Relaxed point defects in Cd2CuGaTe4 (I-4)

Each is one defect in a periodic cell, named by the atoms that it adds and removes. Nearby atoms may have rearranged, and its site needn't be the most stable one. Unless it was free, the lattice is the bulk crystal's, which may come from another functional.

One Cd vacancy (Cd15Cu8Ga8Te32), relaxed in r2SCAN+rVV10:
63
Lattice="-12.57 0 0 0 -12.57 0 18.8549 18.8549 12.3558" pbc="T T T"
Cd -6.285 -6.285 0
Cd -6.285 0 0.005
Cu -9.5 -9.492 0.059
Cu -3.07 -3.078 0.059
Te -1.629 -1.394 1.324
Te 1.629 1.394 1.324
Te -8.075 -7.899 1.502
Te -1.754 -7.908 1.502
Te -4.495 -4.671 1.502
Te 1.754 -4.662 1.502
Te -8.059 -1.595 1.511
Te -4.511 1.595 1.511
Cd -0.092 -3.036 2.978
Ga -3.091 -0.077 3.026
Ga 3.091 0.077 3.026
Cd 0.092 3.036 2.978
Ga -3.114 -6.287 3.085
Ga 3.114 -6.283 3.085
Cd -6.287 -3.138 3.087
Cd -6.283 3.138 3.087
Te -1.517 -4.872 4.648
Te 1.547 -1.378 4.639
Te -1.547 1.378 4.639
Te 1.517 4.872 4.648
Te 4.736 -4.918 4.671
Te -4.727 -1.381 4.668
Te 4.727 1.381 4.668
Te -4.736 4.918 4.671
Cu 0 0 6.149
Cd 3.125 -3.134 6.166
Cu 6.285 0 6.178
Cd -3.125 3.134 6.166
Cd 3.151 3.16 6.19
Cu 0 6.285 6.178
Cu 6.285 6.285 6.207
Cd 9.419 9.41 6.19
Te 1.367 1.549 7.684
Te 7.666 1.558 7.688
Te 4.907 4.738 7.717
Te 11.157 4.768 7.708
Te 1.413 7.802 7.708
Te 7.663 7.832 7.717
Te 4.904 11.012 7.688
Te 11.203 11.021 7.684
Ga 6.362 3.194 9.33
Ga 12.572 3.171 9.271
Ga 6.208 9.376 9.33
Ga 12.568 9.399 9.271
Cd 3.147 12.572 9.269
Cd 9.423 12.568 9.269
Cd 9.321 6.193 9.378
Cd 3.249 6.377 9.378
Te 7.88 10.796 10.845
Te 4.69 14.344 10.845
Te 14.193 4.531 10.854
Te 10.947 8.039 10.854
Te 14.184 10.78 10.854
Te 10.956 14.36 10.854
Te 7.679 4.656 11.032
Te 4.891 7.914 11.032
Cu 15.777 9.355 12.297
Cu 9.363 15.785 12.297
Cd 6.285 12.57 12.351
